Monoclinic Fr4Na3AgS4 from first principles

This crystal was built from FrAgS (Cmcm; itself a constructed crystal) by replacing 75% of the Ag by Na in an ordered pattern.

Method
We optimised the atoms and lattice with plane-wave r2SCAN in VASP, keeping the symmetry. We then ran the hybrid HSE06 (VASP) on the result. For comparison we relaxed it with PBEsol (VASP).

Computing times, on virtual CPUs of a shared Intel Xeon server
Method | k-points | One run
r2SCAN (VASP) | 4×4×4 | 3.7 min on 6 CPUs
PBEsol (VASP) | 4×4×4 | 4.9 min on 2 CPUs
TASK (VASP) | 4×4×4 | 9 min on 2 CPUs
HSE06 (VASP) | 2×2×2 | 3.5 min on 12 CPUs
One run is the wall time to compute the 12-atom cell from scratch, at fixed geometry with those k-points, plus any analysis of its bands, orbitals and charges, which differs between methods. Semilocal runs correct the energies, forces and stresses of HSE06 (VASP) for a coarse k-mesh, and a single run's time leaves them out.

The formation energy's elemental references include the S8 molecule. The HSE06 k-mesh is coarse, which can put its gap about 0.05 eV off.

Structure
The crystal is monoclinic (C2/m). Its primitive cell in extended XYZ format, in Å:
12
Lattice="-7.1607 0 0 3.5804 -4.4047 7.1608 3.5804 4.2164 7.0215" pbc="T T T"
S -3.58 2.368 5.187
S 0 -1.869 5.522
S 0 1.681 8.66
S 3.58 -2.557 8.996
Na 0 0.111 3.791
Na 0 -0.299 10.391
Na 0 0 0
Ag 0 -0.094 7.091
Fr -3.58 -1.162 5.406
Fr 3.58 -1.208 12.432
Fr -3.58 1.019 1.75
Fr 3.58 0.973 8.777

Properties
Property | r2SCAN | HSE06 | PBEsol
Band gap (eV) | 1.79 | 2.27 | 1.31
Formation energy (eV/atom) | −0.974 | n/a | −0.797
Volume per atom (Å³) | 36.47 | n/a | 34.64
Harmonic-mean electron mass (m_e) | 0.316 | 0.308 | 0.290
Harmonic-mean hole mass (m_e) | 1.29 | 1.25 | 1.13

In r2SCAN the gap is indirect; the valence edge is mainly S p. TASK in the program VASP disagrees on the band gap, giving 3.48 eV. The hybrid DD-PBE0 in the program VASP has no result, as it needs a permittivity, and no sound one was reached.

Stability
At 0 K, PBEsol finds a vibration that is very soft or unstable. Its r2SCAN energy of mixing from FrAgS and FrNaS in the Cmcm structure is −3 meV/atom.